Relaxed crystal structures

MgSi (P21/m), relaxed in LDA:
{"group": "P2_1/m", "cell": {"a": 5.132, "b": 3.56, "c": 12.068, "beta": 97.09}, "sites": [["Mg", "2e", 0.0411, 0.25, 0.2786], ["Mg", "2e", 0.2493, 0.25, 0.9443], ["Mg", "2e", 0.4223, 0.25, 0.6112], ["Si", "2e", 0.5259, 0.25, 0.2093], ["Si", "2e", 0.733, 0.25, 0.8736], ["Si", "2e", 0.8922, 0.25, 0.5387]]}
